Relaxed structures from a DFT study of an O vacancy in amorphous Ga-Zn oxide (Ga:Zn = 1:5)

They can include metastable forms and reference structures, such as a clean host or a free molecule. Learned potentials proposed many of the starting structures, and made any amorphous part.

A periodic cell (Ga12O77Zn60, charge +2), relaxed in r2SCAN:
149
Lattice="12.3414 0 0 0 12.3414 0 0 0 12.3414" pbc="T T T"
Zn 3.122 10.209 0.297
Ga 0.205 11.648 0.428
Zn 6.267 10.674 0.503
Zn 6.409 2.316 0.602
O 8.407 2.162 0.673
O 4.55 11.547 0.675
Zn 3.185 2.721 0.822
O 4.994 3.75 0.809
Zn 11.973 8.27 0.924
Zn 12.056 2.628 0.952
O 1.425 3.541 1.042
Zn 8.689 8.235 1.013
Ga 1.647 5.352 1.107
Zn 9.224 3.902 1.209
O 9.101 11.838 1.23
O 0.225 6.477 1.364
O 2.784 8.646 1.36
Ga 6.227 7.355 1.489
O 6.816 9.179 1.534
O 0.051 0.755 1.613
O 7.856 6.543 1.619
O 0.002 10.181 1.551
O 10.242 8.625 2.02
Ga 8.422 0.963 2.145
O 11 3.706 2.238
Zn 10.331 10.611 2.173
Zn 4.656 4.93 2.291
O 3.443 1.633 2.514
Zn 4.064 12.002 2.514
O 6.634 1.293 2.551
Zn 1.65 0.945 2.721
O 2.732 5.508 2.654
Zn 11.588 5.51 2.723
Zn 1.566 9.787 2.715
O 5.088 6.815 2.798
Zn 3.327 7.593 2.965
O 8.287 3.897 3.053
O 2.298 11.487 3.285
Zn 11.393 0.591 3.396
Zn 8.184 5.829 3.394
Zn 6.901 9.896 3.404
O 9.53 1.308 3.598
O 5.218 11.003 3.677
Zn 6.785 2.992 3.842
Ga 9.962 8.08 3.821
Zn 9.935 3.205 3.856
O 5.139 4.035 3.929
O 10.123 6.203 3.871
O 10.624 11.275 3.967
Zn 3.811 2.688 4.073
O 2.126 8.55 4.063
O 8.27 8.664 4.129
Zn 6.224 0.252 4.299
O 0.639 1.096 4.404
Ga 2.227 5.251 4.473
O 0.44 5.724 4.495
O 7.579 11.275 4.719
Zn 5.282 5.86 4.865
O 7.119 6.032 4.947
Zn 0.626 7.716 4.922
O 11.274 8.576 4.973
Zn 9.185 12.258 5.115
O 2.393 3.499 5.157
Zn 1.867 11.921 5.193
Zn 0.486 2.757 5.319
O 6.223 1.844 5.384
O 3.501 6.218 5.37
O 10.935 3.352 5.517
Zn 4.506 10.624 5.482
Zn 10.986 5.418 5.572
Zn 11.291 10.418 5.558
Zn 8.099 9.717 5.787
O 5.039 8.935 6.039
Zn 3.335 8.019 6.234
O 3.52 12.058 6.224
O 0.519 11.192 6.463
Ga 7.695 6.57 6.567
O 8.778 1.069 6.733
O 1.441 8.004 6.698
O 9.658 10.692 6.663
O 9.316 5.749 6.819
Zn 10.308 2.261 7
Ga 6.994 1.615 7.05
O 0.888 2.337 7.199
Zn 2.705 3.244 7.189
O 7.948 8.332 7.151
O 11.941 5.377 7.414
Zn 0.442 0.441 7.579
O 6.156 6.126 7.577
Zn 0.628 9.557 7.571
Zn 1.261 6.403 7.697
Zn 5.764 8.264 7.722
Zn 4.208 0.34 7.943
Zn 9.644 9.044 7.879
O 6.172 0.382 8.155
O 7.329 3.036 8.226
O 2.484 4.935 8.201
O 3.856 7.652 8.24
Zn 9.457 11.999 8.235
O 11 0.905 8.284
Zn 0.079 3.675 8.282
Ga 10.285 5.453 8.292
Zn 4.25 5.782 8.318
O 11.418 8.63 8.366
O 3.568 2.144 8.515
Zn 6.741 4.721 8.849
O 10.306 3.671 8.904
Zn 8.804 2.511 9.327
O 1.465 9.932 9.259
O 9.343 10.347 9.4
O 1.096 0.534 9.486
Zn 2.641 8.418 9.481
O 6.255 8.752 9.532
O 1.205 6.978 9.685
O 10.514 6.396 9.835
O 3.883 11.717 9.794
Zn 1.994 2.211 9.925
O 4.946 4.643 9.852
Ga 11.878 7.703 9.877
Zn 6.887 0.344 10.002
Zn 4.751 2.7 9.986
O 8.795 0.796 10.077
O 0.657 3.731 10.14
Zn 5.012 10.122 10.144
Ga 2.048 11.41 10.084
Zn 11.597 0.946 10.168
Zn 1.906 5.22 10.219
O 7.639 5.707 10.214
Zn 7.853 9.613 10.29
Zn 6.524 7.219 10.644
Zn 10.729 10.139 10.667
Zn 11.112 3.919 10.913
O 6.646 10.989 11.024
Ga 9.123 6.272 11.108
O 3.619 9.103 11.057
O 5.91 1.615 11.163
O 3.241 2.07 11.368
O 11.542 8.612 11.416
Zn 4.309 0.439 11.508
O 8.444 8.005 11.46
O 11.234 11.78 11.474
O 11.079 2.125 11.643
Zn 4.766 5.032 11.714
Zn 9.535 0.747 11.939
O 1.842 11.502 11.944
O 2.768 5.726 11.954
O 9.904 4.931 12.062
O 5.387 6.893 12.218
Zn 3.462 7.56 12.204

A periodic cell (Ga12O77Zn60, charge +2), relaxed in HSE06:
149
Lattice="12.3414 0 0 0 12.3414 0 0 0 12.3414" pbc="T T T"
Zn 3.115 10.203 0.275
Ga 0.205 11.643 0.422
Zn 6.25 10.67 0.503
Zn 6.412 2.325 0.597
O 8.408 2.18 0.676
O 4.537 11.538 0.678
Zn 3.181 2.724 0.817
O 4.989 3.756 0.804
Zn 11.959 8.268 0.909
Zn 12.066 2.623 0.957
O 1.426 3.551 1.033
Zn 8.678 8.225 1.02
Ga 1.648 5.357 1.104
Zn 9.236 3.912 1.206
O 9.114 11.861 1.234
O 0.23 6.479 1.365
O 2.793 8.652 1.36
Ga 6.224 7.357 1.498
O 6.805 9.178 1.537
O 0.004 10.179 1.541
O 0.059 0.747 1.608
O 7.845 6.546 1.632
O 10.235 8.631 2.016
Ga 8.434 0.983 2.141
O 11.005 3.71 2.235
Zn 10.335 10.614 2.17
Zn 4.65 4.93 2.29
O 3.435 1.632 2.514
Zn 4.059 11.998 2.516
O 6.652 1.3 2.551
Zn 1.649 0.928 2.729
O 2.725 5.502 2.654
Zn 11.596 5.514 2.727
Zn 1.57 9.785 2.711
O 5.079 6.814 2.792
Zn 3.314 7.59 2.962
O 8.292 3.902 3.06
O 2.299 11.48 3.29
Zn 11.399 0.594 3.393
Zn 8.19 5.829 3.407
Zn 6.903 9.897 3.407
O 9.537 1.312 3.595
O 5.226 11.021 3.68
Zn 6.788 2.996 3.848
Zn 9.939 3.207 3.848
Ga 9.969 8.084 3.814
O 5.137 4.032 3.92
O 10.129 6.212 3.87
O 10.626 11.284 3.961
Zn 3.802 2.695 4.066
O 2.115 8.544 4.057
O 8.281 8.669 4.12
Zn 6.251 0.262 4.29
O 0.641 1.098 4.405
Ga 2.225 5.251 4.472
O 0.444 5.723 4.499
O 7.579 11.268 4.722
Zn 5.282 5.859 4.845
Zn 0.627 7.718 4.931
O 7.116 6.048 4.952
O 11.276 8.582 4.962
Zn 9.18 12.253 5.108
O 2.393 3.505 5.154
Zn 1.867 11.917 5.202
Zn 0.49 2.755 5.322
O 6.237 1.845 5.39
O 3.499 6.214 5.361
O 10.936 3.353 5.514
Zn 11.289 10.423 5.548
Zn 4.515 10.627 5.475
Zn 10.982 5.414 5.574
Zn 8.113 9.706 5.783
O 5.025 8.944 6.062
Zn 3.338 8 6.248
O 3.52 12.05 6.229
O 0.511 11.195 6.466
Ga 7.696 6.565 6.57
O 8.778 1.07 6.73
O 1.441 8.002 6.704
O 9.659 10.691 6.656
O 9.307 5.732 6.823
Zn 10.301 2.263 6.996
Ga 7.002 1.621 7.054
O 7.959 8.322 7.147
O 0.882 2.343 7.201
Zn 2.699 3.24 7.192
O 11.935 5.382 7.417
Zn 0.431 0.445 7.588
O 6.162 6.121 7.58
Zn 0.637 9.56 7.575
Zn 1.26 6.402 7.703
Zn 5.76 8.247 7.728
Zn 4.217 0.341 7.94
Zn 9.644 9.057 7.881
O 6.18 0.393 8.158
O 7.337 3.041 8.225
O 2.48 4.929 8.202
Zn 9.456 11.999 8.224
O 10.992 0.909 8.285
Zn 0.09 3.689 8.286
Ga 10.282 5.439 8.287
Zn 4.249 5.771 8.328
O 3.851 7.635 8.252
O 11.419 8.661 8.388
O 3.567 2.14 8.513
O 10.307 3.667 8.905
Zn 6.738 4.722 8.856
Zn 8.798 2.515 9.336
O 1.484 9.939 9.25
O 9.334 10.353 9.4
O 1.092 0.531 9.488
Zn 2.632 8.413 9.484
O 6.258 8.747 9.532
O 1.19 6.975 9.686
O 10.49 6.407 9.811
O 3.882 11.712 9.795
Zn 1.998 2.201 9.924
O 4.944 4.632 9.856
Ga 11.866 7.695 9.871
Zn 6.888 0.343 10.011
Zn 4.741 2.691 9.992
O 8.791 0.804 10.088
O 0.662 3.728 10.14
Zn 5.013 10.113 10.144
Ga 2.051 11.414 10.079
Zn 11.592 0.939 10.169
Zn 1.896 5.224 10.225
O 7.628 5.692 10.238
Zn 7.849 9.614 10.29
Zn 10.747 10.142 10.639
Zn 6.537 7.224 10.657
Zn 11.11 3.909 10.907
O 6.639 10.98 11.029
Ga 9.121 6.269 11.098
O 3.622 9.09 11.052
O 5.904 1.607 11.171
O 3.24 2.06 11.37
O 11.533 8.605 11.403
Zn 4.307 0.429 11.506
O 8.445 7.997 11.462
O 11.242 11.773 11.467
O 11.084 2.124 11.646
Zn 4.769 5.043 11.713
Zn 9.539 0.752 11.942
O 1.834 11.494 11.934
O 2.765 5.734 11.956
O 9.913 4.942 12.052
O 5.392 6.895 12.228
Zn 3.473 7.562 12.216

A periodic cell (Ga12O77Zn60, charge +2), relaxed in r2SCAN:
149
Lattice="12.3414 0 0 0 12.3414 0 0 0 12.3414" pbc="T T T"
Zn 3.508 7.472 0.043
Zn 11.214 3.648 0.103
O 9.792 4.994 0.106
Zn 6.13 2.483 0.2
Zn 3.131 10.122 0.277
Ga 0.245 11.608 0.252
Zn 2.742 2.7 0.495
O 0.861 3.782 0.453
O 4.695 3.677 0.635
Zn 6.393 10.832 0.664
Zn 11.89 8.313 0.825
O 4.491 11.437 0.754
Zn 8.664 8.052 0.938
O 7.821 2.326 0.99
Ga 1.526 5.43 0.962
O 9.622 12.111 1.089
Zn 8.507 4.204 1.326
O 0.103 0.668 1.415
O 0.189 6.606 1.374
O 6.896 8.985 1.399
Ga 6.227 7.242 1.489
O 2.875 8.654 1.534
O 0.024 10.156 1.476
O 7.824 6.333 1.7
Ga 8.267 0.773 1.915
O 10.165 8.643 1.918
Zn 4.505 4.857 2.14
Zn 10.411 10.591 2.069
Zn 0.467 2.701 2.15
O 7.018 11.805 2.229
O 2.429 2.227 2.302
O 11.129 3.741 2.255
O 2.606 5.208 2.454
Zn 11.495 5.612 2.627
Zn 1.531 9.671 2.651
Zn 4.352 11.579 2.738
Zn 1.613 0.529 2.829
O 5.011 6.789 2.773
Zn 11.054 0.615 2.911
Zn 3.965 8.419 3.209
Zn 7.107 10.019 3.204
O 8.274 4.046 3.287
O 2.392 11.267 3.354
O 9.172 1.327 3.463
Zn 8.287 5.99 3.568
Zn 9.925 3.116 3.689
O 5.146 9.92 3.675
O 4.557 0.835 3.764
O 0.179 1.471 3.833
Zn 3.71 2.536 3.769
O 5.079 3.995 3.792
Ga 10.086 8.248 3.764
O 10.384 11.379 3.899
O 10.199 6.371 3.958
O 8.405 8.823 4.176
Ga 2.279 5.18 4.284
O 0.539 5.843 4.345
Zn 6.843 3.463 4.387
O 2.424 8.821 4.458
O 11.612 8.911 4.481
Zn 5.219 5.848 4.597
Zn 6.08 0.536 4.724
Zn 0.729 7.75 4.78
Zn 8.976 0.046 4.989
O 2.374 3.473 5.021
O 7.061 5.958 5.029
O 7.197 11.367 5.091
Zn 0.459 2.676 5.213
O 3.484 6.215 5.232
O 10.908 3.416 5.337
Zn 2.495 10.774 5.269
Zn 11.267 5.327 5.364
Zn 11.368 10.634 5.377
Zn 5.45 10.233 5.594
O 6.574 2.13 5.711
Zn 8.195 9.81 5.839
Zn 3.057 7.84 6.199
O 0.703 11.098 6.32
Ga 7.383 6.937 6.509
O 6.621 8.726 6.479
O 3.976 11.049 6.484
O 1.156 7.836 6.684
O 9.778 10.557 6.668
O 8.948 0.967 6.791
Zn 9.861 2.763 6.865
O 0.989 2.226 7.003
Zn 2.806 3.158 6.973
O 9.103 7.238 7.185
Zn 0.835 0.366 7.331
Ga 7.201 1.52 7.319
O 11.734 5.349 7.296
O 8.941 4.431 7.49
Zn 0.625 9.498 7.542
Zn 1.181 6.197 7.633
O 6.22 6.134 7.737
Zn 9.756 8.934 7.849
O 2.537 4.862 7.945
Zn 4.438 12.289 7.944
Ga 10.028 5.783 7.963
O 3.772 7.649 8.007
O 6.402 0.068 8.128
Zn 12.301 3.563 8.098
Zn 5.599 8.195 8.054
O 3.857 1.932 8.163
Zn 4.298 5.658 8.204
Zn 9.196 11.826 8.225
O 10.817 2.367 8.531
Zn 7.258 4.653 8.58
O 11.501 8.761 8.618
O 7.25 2.7 8.772
O 1.649 9.89 9.088
O 1.122 0.488 9.253
O 9.247 10.13 9.322
Zn 2.419 2.084 9.529
Zn 5.264 2.624 9.476
Zn 2.609 8.284 9.496
O 1.205 6.787 9.594
Zn 9.205 2.391 9.667
O 4.806 4.512 9.716
O 10.504 6.177 9.723
O 0.933 3.364 9.779
O 6.251 8.554 9.764
O 3.948 11.581 9.809
O 8.855 0.481 9.923
Ga 11.872 7.47 9.905
Ga 2.068 11.385 9.982
Zn 6.945 0.146 10.071
Zn 12.01 1.674 10.068
Zn 1.854 4.986 10.152
O 7.649 5.359 10.345
Zn 10.993 10.063 10.26
Zn 5.037 9.995 10.385
Zn 7.908 9.427 10.451
Zn 6.586 6.921 10.727
O 5.804 1.449 10.982
Ga 9.197 6.019 11.069
O 3.581 8.892 11.081
O 6.7 10.836 11.124
O 11.478 11.687 11.127
O 3.025 1.769 11.285
O 10.582 2.252 11.272
O 11.51 8.506 11.336
O 8.471 7.74 11.411
Zn 4.577 4.932 11.522
Zn 4.24 0.342 11.57
Zn 9.883 0.404 11.622
O 2.675 5.751 11.847
O 1.875 11.326 11.815
O 5.363 6.681 12.265

A periodic cell (Ga12O77Zn60, charge +2), relaxed in HSE06:
149
Lattice="12.3414 0 0 0 12.3414 0 0 0 12.3414" pbc="T T T"
Zn 3.508 7.476 0.041
Zn 11.203 3.661 0.109
O 9.772 4.993 0.097
Zn 6.125 2.474 0.206
Zn 3.143 10.123 0.265
Ga 0.248 11.59 0.255
O 0.859 3.787 0.449
Zn 2.743 2.707 0.492
O 4.697 3.68 0.633
Zn 6.388 10.828 0.664
Zn 11.885 8.306 0.825
O 4.493 11.44 0.753
O 7.81 2.324 1.003
Ga 1.524 5.429 0.961
Zn 8.653 8.045 0.952
O 9.641 12.126 1.105
Zn 8.497 4.203 1.331
O 0.111 0.65 1.409
O 0.194 6.601 1.378
O 6.886 8.976 1.395
Ga 6.222 7.239 1.49
O 2.88 8.662 1.529
O 0.03 10.144 1.48
O 7.812 6.334 1.708
Ga 8.275 0.773 1.917
O 10.164 8.641 1.919
Zn 0.47 2.696 2.135
Zn 4.49 4.85 2.143
Zn 10.419 10.586 2.076
O 7.037 11.8 2.216
O 2.431 2.222 2.296
O 11.132 3.746 2.25
O 2.593 5.199 2.455
Zn 11.504 5.613 2.636
Zn 1.546 9.681 2.651
Zn 4.353 11.582 2.743
Zn 1.603 0.531 2.821
O 5.001 6.789 2.761
Zn 11.048 0.615 2.898
Zn 3.96 8.425 3.203
Zn 7.101 10.019 3.197
O 8.279 4.049 3.294
O 2.393 11.277 3.355
O 9.17 1.33 3.464
Zn 8.291 5.987 3.574
Zn 9.931 3.118 3.686
O 5.148 9.918 3.676
O 4.57 0.839 3.76
O 0.169 1.487 3.811
Zn 3.707 2.531 3.763
O 5.077 3.997 3.791
Ga 10.088 8.245 3.76
O 10.391 11.385 3.9
O 10.201 6.374 3.957
O 8.41 8.823 4.16
Ga 2.277 5.175 4.285
Zn 6.838 3.478 4.393
O 0.542 5.842 4.354
O 2.422 8.823 4.458
O 11.602 8.9 4.493
Zn 5.218 5.852 4.578
Zn 6.08 0.553 4.737
Zn 0.73 7.754 4.789
Zn 8.977 0.05 4.99
O 2.37 3.472 5.016
O 7.056 5.966 5.029
O 7.196 11.374 5.091
Zn 0.455 2.665 5.207
O 3.482 6.213 5.219
O 10.908 3.419 5.339
Zn 2.491 10.776 5.269
Zn 11.269 5.326 5.367
Zn 11.358 10.627 5.379
Zn 5.457 10.236 5.59
O 6.591 2.137 5.718
Zn 8.188 9.806 5.817
Zn 3.055 7.82 6.201
O 0.693 11.097 6.325
Ga 7.386 6.934 6.508
O 6.621 8.717 6.475
O 3.984 11.064 6.469
O 1.165 7.838 6.688
O 9.764 10.547 6.667
O 8.949 0.972 6.799
Zn 9.861 2.772 6.869
O 0.983 2.218 6.994
Zn 2.795 3.156 6.97
O 9.098 7.239 7.188
Zn 0.827 0.362 7.346
Ga 7.207 1.526 7.325
O 11.726 5.355 7.3
O 8.943 4.441 7.491
Zn 0.63 9.496 7.55
Zn 1.17 6.202 7.638
O 6.221 6.13 7.729
O 2.53 4.864 7.933
Zn 9.767 8.936 7.852
Zn 4.444 12.291 7.943
Ga 10.024 5.789 7.966
O 3.778 7.642 8.009
O 6.407 0.079 8.131
Zn 12.311 3.565 8.09
Zn 5.61 8.172 8.052
O 3.854 1.932 8.161
Zn 4.293 5.655 8.208
Zn 9.182 11.819 8.228
O 10.82 2.384 8.533
Zn 7.269 4.659 8.582
O 11.507 8.75 8.621
O 7.247 2.707 8.769
O 1.66 9.894 9.084
O 1.115 0.481 9.261
O 9.251 10.125 9.325
Zn 2.425 2.066 9.535
Zn 5.265 2.63 9.47
Zn 2.611 8.287 9.492
O 1.202 6.785 9.596
Zn 9.22 2.377 9.674
O 4.777 4.51 9.724
O 10.497 6.18 9.723
O 0.95 3.366 9.768
O 6.253 8.558 9.755
O 3.942 11.579 9.804
O 8.856 0.48 9.932
Ga 11.872 7.46 9.904
Ga 2.065 11.383 9.985
Zn 6.945 0.157 10.078
Zn 12.027 1.718 10.069
Zn 1.87 4.989 10.139
O 7.648 5.376 10.342
Zn 10.985 10.039 10.274
Zn 7.902 9.432 10.445
Zn 5.041 9.996 10.381
Zn 6.597 6.94 10.74
O 5.797 1.456 10.983
Ga 9.191 6.026 11.068
O 3.588 8.89 11.077
O 6.697 10.839 11.123
O 11.472 11.652 11.148
O 3.011 1.753 11.295
O 10.594 2.251 11.278
O 11.514 8.482 11.336
O 8.476 7.744 11.419
Zn 4.578 4.943 11.53
Zn 4.238 0.337 11.558
Zn 9.909 0.402 11.625
O 1.869 11.309 11.811
O 2.671 5.754 11.854
O 5.365 6.686 12.265

A periodic cell (Ga12O77Zn60, charge +2), relaxed in r2SCAN:
149
Lattice="12.3414 0 0 0 12.3414 0 0 0 12.3414" pbc="T T T"
Zn 11.217 3.717 0.136
O 9.795 5.063 0.139
Zn 3.512 7.541 0.075
Zn 6.133 2.552 0.233
Zn 3.134 10.191 0.31
Ga 0.248 11.677 0.284
Zn 2.745 2.769 0.528
O 0.864 3.851 0.486
O 4.698 3.745 0.668
Zn 6.396 10.901 0.697
O 4.494 11.506 0.787
Zn 11.893 8.382 0.858
O 7.824 2.395 1.022
Ga 1.53 5.499 0.994
Zn 8.667 8.12 0.971
O 9.625 12.18 1.122
O 0.106 0.737 1.448
Zn 8.51 4.272 1.358
O 0.192 6.675 1.407
O 6.899 9.054 1.431
Ga 6.23 7.31 1.522
O 0.027 10.225 1.509
O 2.879 8.723 1.567
O 7.827 6.402 1.733
Ga 8.27 0.842 1.948
O 10.169 8.712 1.951
Zn 10.414 10.659 2.102
Zn 0.47 2.77 2.183
Zn 4.508 4.925 2.173
O 2.432 2.296 2.335
O 11.132 3.81 2.288
O 7.021 11.874 2.262
O 2.609 5.277 2.486
Zn 11.498 5.681 2.66
Zn 1.534 9.74 2.684
O 5.014 6.858 2.806
Zn 4.355 11.647 2.771
Zn 1.617 0.598 2.862
Zn 11.057 0.684 2.944
Zn 3.968 8.488 3.242
Zn 7.111 10.088 3.237
O 8.277 4.115 3.32
O 2.395 11.336 3.387
O 9.175 1.395 3.496
Zn 8.29 6.059 3.601
Zn 9.928 3.185 3.722
O 5.15 9.989 3.708
O 4.56 0.904 3.797
Zn 3.713 2.604 3.802
O 5.083 4.063 3.825
Ga 10.089 8.316 3.797
O 0.182 1.54 3.865
O 10.388 11.448 3.932
O 10.203 6.439 3.991
O 8.408 8.892 4.209
Ga 2.282 5.249 4.317
Zn 6.846 3.532 4.42
O 0.542 5.911 4.377
O 2.427 8.89 4.491
O 11.615 8.979 4.514
Zn 5.222 5.917 4.629
Zn 6.083 0.605 4.756
Zn 0.732 7.819 4.812
Zn 8.979 0.115 5.022
O 2.377 3.542 5.053
O 7.064 6.027 5.062
O 7.2 11.435 5.124
Zn 0.462 2.745 5.245
O 3.487 6.284 5.265
Zn 2.498 10.842 5.302
O 10.912 3.485 5.369
Zn 11.27 5.396 5.397
Zn 11.371 10.703 5.41
Zn 5.453 10.302 5.627
O 6.577 2.199 5.744
Zn 8.198 9.879 5.871
Zn 3.06 7.909 6.232
O 0.706 11.167 6.352
Ga 7.386 7.006 6.542
O 6.624 8.795 6.512
O 3.979 11.117 6.517
O 1.159 7.905 6.717
O 9.781 10.626 6.701
O 8.951 1.036 6.823
Zn 9.864 2.832 6.898
O 0.992 2.295 7.036
Zn 2.809 3.227 7.006
O 9.106 7.307 7.218
O 11.737 5.418 7.329
Zn 0.838 0.434 7.364
Ga 7.204 1.589 7.352
O 8.944 4.499 7.523
Zn 0.628 9.567 7.575
Zn 1.184 6.265 7.665
O 6.223 6.203 7.77
Zn 9.759 9.002 7.882
Zn 4.441 0.017 7.977
O 2.54 4.931 7.978
Ga 10.031 5.851 7.996
O 3.776 7.717 8.04
Zn 12.304 3.632 8.131
Zn 5.602 8.264 8.087
O 6.405 0.137 8.161
O 3.86 2.001 8.196
Zn 4.301 5.727 8.237
Zn 9.199 11.895 8.258
O 10.82 2.435 8.564
Zn 7.261 4.722 8.613
O 11.504 8.829 8.651
O 7.253 2.769 8.805
O 1.652 9.959 9.121
O 1.125 0.557 9.286
O 9.251 10.199 9.355
Zn 5.267 2.693 9.509
Zn 2.612 8.352 9.529
Zn 2.422 2.152 9.562
O 1.208 6.856 9.627
Zn 9.208 2.46 9.699
O 4.809 4.58 9.749
O 0.936 3.433 9.812
O 10.507 6.246 9.756
O 6.254 8.622 9.796
O 3.951 11.65 9.842
Ga 11.875 7.538 9.938
O 8.858 0.55 9.956
Ga 2.071 11.454 10.015
Zn 6.948 0.215 10.104
Zn 12.014 1.742 10.101
Zn 1.857 5.055 10.184
Zn 10.996 10.132 10.293
O 7.652 5.428 10.378
Zn 5.04 10.064 10.418
Zn 7.911 9.496 10.484
Zn 6.589 6.99 10.76
O 5.807 1.518 11.015
Ga 9.2 6.088 11.102
O 3.584 8.961 11.114
O 6.703 10.905 11.156
O 11.481 11.755 11.16
O 3.028 1.838 11.318
O 10.585 2.32 11.305
O 8.474 7.809 11.444
O 11.513 8.575 11.369
Zn 4.243 0.411 11.603
Zn 4.58 5 11.555
Zn 9.886 0.472 11.655
O 1.878 11.395 11.848
O 2.678 5.819 11.88
O 5.366 6.75 12.298

A periodic cell (Ga12O77Zn60, charge +2), relaxed in HSE06:
149
Lattice="12.3414 0 0 0 12.3414 0 0 0 12.3414" pbc="T T T"
Zn 11.206 3.729 0.142
O 9.775 5.062 0.13
Zn 3.512 7.545 0.073
Zn 6.128 2.543 0.239
Zn 3.146 10.192 0.298
Ga 0.251 11.659 0.287
Zn 2.746 2.776 0.525
O 0.862 3.856 0.482
O 4.7 3.749 0.666
Zn 6.391 10.897 0.697
O 4.496 11.508 0.786
Zn 11.888 8.375 0.858
O 7.813 2.393 1.036
Ga 1.527 5.498 0.994
Zn 8.656 8.114 0.985
O 9.645 12.195 1.137
O 0.114 0.719 1.442
Zn 8.5 4.272 1.364
O 0.198 6.67 1.41
O 6.889 9.045 1.428
Ga 6.225 7.307 1.523
O 0.033 10.213 1.513
O 2.883 8.731 1.562
O 7.815 6.403 1.741
Ga 8.278 0.841 1.95
O 10.167 8.71 1.952
Zn 10.422 10.655 2.108
Zn 0.473 2.764 2.168
Zn 4.493 4.919 2.176
O 7.04 11.869 2.249
O 2.435 2.291 2.328
O 11.135 3.815 2.283
O 2.596 5.268 2.488
Zn 11.507 5.682 2.669
Zn 1.549 9.75 2.683
O 5.004 6.858 2.794
Zn 4.356 11.651 2.775
Zn 1.606 0.6 2.854
Zn 11.051 0.684 2.931
Zn 3.963 8.494 3.236
Zn 7.104 10.088 3.229
O 8.282 4.117 3.327
O 2.396 11.346 3.388
O 9.173 1.399 3.497
Zn 8.294 6.056 3.607
Zn 9.934 3.186 3.719
O 5.151 9.987 3.709
O 4.573 0.908 3.793
O 0.172 1.556 3.843
Zn 3.71 2.6 3.796
O 5.08 4.066 3.824
Ga 10.091 8.313 3.793
O 10.394 11.454 3.933
O 10.204 6.443 3.99
O 8.413 8.892 4.193
Ga 2.28 5.244 4.317
Zn 6.841 3.547 4.426
O 0.545 5.911 4.387
O 2.425 8.892 4.491
O 11.605 8.969 4.526
Zn 5.221 5.921 4.61
Zn 6.083 0.622 4.77
Zn 0.733 7.823 4.821
Zn 8.98 0.119 5.023
O 2.373 3.54 5.049
O 7.06 6.035 5.061
O 7.199 11.443 5.124
Zn 0.458 2.734 5.24
O 3.485 6.281 5.252
Zn 2.495 10.845 5.301
O 10.911 3.488 5.371
Zn 11.272 5.395 5.4
Zn 11.361 10.695 5.411
Zn 5.46 10.305 5.623
O 6.594 2.206 5.751
Zn 8.191 9.875 5.85
Zn 3.058 7.889 6.234
O 0.696 11.166 6.358
Ga 7.389 7.003 6.54
O 6.624 8.786 6.507
O 3.987 11.133 6.502
O 1.168 7.907 6.72
O 9.767 10.615 6.699
O 8.952 1.04 6.832
Zn 9.864 2.841 6.902
O 0.986 2.287 7.027
Zn 2.798 3.225 7.003
O 9.101 7.308 7.221
O 11.729 5.424 7.333
Zn 0.83 0.431 7.379
Ga 7.21 1.595 7.358
O 8.946 4.51 7.524
Zn 0.633 9.565 7.583
Zn 1.173 6.271 7.671
O 6.224 6.199 7.762
Zn 9.77 9.005 7.884
Zn 4.448 0.019 7.976
O 2.533 4.933 7.965
Ga 10.027 5.858 7.999
O 3.781 7.711 8.042
Zn 12.314 3.634 8.122
Zn 5.613 8.241 8.084
O 6.41 0.148 8.164
O 3.857 2.001 8.193
Zn 4.296 5.724 8.241
Zn 9.185 11.888 8.261
O 10.823 2.454 8.566
Zn 7.272 4.728 8.614
O 11.51 8.819 8.654
O 7.251 2.775 8.802
O 1.663 9.963 9.117
O 1.118 0.55 9.294
O 9.254 10.194 9.358
Zn 5.268 2.699 9.503
Zn 2.614 8.356 9.525
Zn 2.428 2.135 9.568
O 1.205 6.854 9.629
Zn 9.223 2.446 9.707
O 0.953 3.435 9.801
O 4.78 4.578 9.757
O 10.5 6.248 9.756
O 6.256 8.627 9.788
O 3.945 11.648 9.837
Ga 11.875 7.529 9.936
O 8.859 0.548 9.964
Ga 2.068 11.452 10.018
Zn 6.948 0.226 10.111
Zn 12.03 1.787 10.102
Zn 1.874 5.058 10.172
Zn 10.988 10.107 10.307
O 7.651 5.445 10.374
Zn 5.044 10.065 10.414
Zn 7.905 9.501 10.478
Zn 6.6 7.009 10.773
O 5.8 1.524 11.015
Ga 9.195 6.095 11.101
O 3.592 8.959 11.11
O 6.7 10.908 11.156
O 11.475 11.72 11.181
O 3.014 1.822 11.327
O 10.597 2.32 11.311
O 11.517 8.551 11.369
O 8.479 7.813 11.451
Zn 4.241 0.406 11.591
Zn 4.581 5.012 11.563
Zn 9.913 0.471 11.658
O 1.872 11.377 11.844
O 2.675 5.823 11.886
O 5.368 6.755 12.298
